Relaxed structures: In0.8125Al0.1875As/In0.25Al0.75As0.25Sb0.75 on In0.875Al0.125As(001)

Each layer is strained to the substrate's lattice, and an alloy is one quasirandom cell.

A superlattice of the two layers (Al22As32In26Sb16), relaxed in r2SCAN:
96
Lattice="8.5334 0 0 0 8.5334 0 0 0 36.5787" pbc="T T T"
Al 4.324 4.297 0.63
In 4.281 8.491 0.593
In 8.472 4.311 0.81
In 8.525 8.473 0.813
As 2.276 4.269 2.053
As 6.245 4.387 2.222
As 2.204 8.528 2.209
As 6.33 8.406 2.289
In 2.207 2.181 3.667
In 6.337 2.153 3.671
In 2.204 6.35 3.679
Al 6.334 6.371 3.713
As 8.444 6.384 5.044
As 0.006 2.139 5.117
As 4.363 6.295 5.225
As 4.27 2.234 5.296
In 8.52 4.281 6.641
In 8.52 8.511 6.638
Al 4.285 4.28 6.681
In 4.278 8.515 6.679
As 2.23 4.279 8.081
As 6.306 4.266 8.104
As 6.399 0.002 8.213
As 2.133 8.529 8.189
In 2.174 2.169 9.698
In 6.365 2.171 9.703
In 2.174 6.372 9.691
In 6.362 6.366 9.696
As 8.528 2.14 11.193
As 0.001 6.397 11.167
As 4.279 2.227 11.325
As 4.267 6.313 11.303
Al 4.273 4.284 12.726
In 8.527 4.283 12.707
In 8.499 8.52 12.726
In 4.295 8.524 12.777
As 2.225 4.27 14.122
As 2.113 0.008 14.244
As 6.308 4.369 14.159
As 6.416 8.451 14.367
In 2.133 2.174 15.723
In 6.399 2.226 15.72
Al 6.394 6.327 15.682
In 2.133 6.371 15.716
As 4.383 6.296 17.13
As 8.412 6.278 17.153
As 4.265 2.246 17.256
As 8.532 2.257 17.283
Al 4.212 4.31 18.611
In 4.374 8.505 18.592
In 8.398 8.501 18.649
Al 0.056 4.31 18.675
As 2.171 4.395 20.047
Sb 6.364 4.263 20.176
Sb 2.152 8.431 20.206
As 6.347 0.005 20.326
Al 6.287 2.064 21.704
In 2.221 2.264 21.653
Al 2.246 6.271 21.688
Al 6.286 6.466 21.678
Sb 8.521 6.384 23.132
As 4.348 2.135 23.241
Sb 8.451 2.136 23.234
As 4.282 6.38 23.153
Al 4.314 4.279 24.56
Al 4.287 8.506 24.564
Al 8.496 4.293 24.734
Al 8.524 8.495 24.735
Sb 2.176 4.339 26.156
Sb 2.181 8.445 26.183
Sb 6.36 4.276 26.255
Sb 6.364 8.526 26.287
In 2.14 2.127 27.848
Al 2.148 6.39 27.834
Al 6.392 2.17 27.855
Al 6.39 6.368 27.852
Sb 0 6.335 29.421
Sb 4.269 6.315 29.405
Sb 4.349 2.228 29.504
Sb 8.452 2.21 29.529
Al 0.084 4.308 31.145
Al 4.19 4.304 31.11
In 4.374 8.509 31.094
In 8.398 8.505 31.199
As 2.167 4.356 32.55
Sb 6.375 4.282 32.635
Sb 2.174 8.457 32.747
As 6.322 8.522 32.857
Al 6.27 2.088 34.188
In 2.242 2.277 34.224
Al 2.27 6.248 34.17
Al 6.274 6.443 34.202
Sb 0.014 6.381 35.574
Sb 8.42 2.133 35.712
As 4.27 6.267 35.66
As 4.386 2.248 35.778
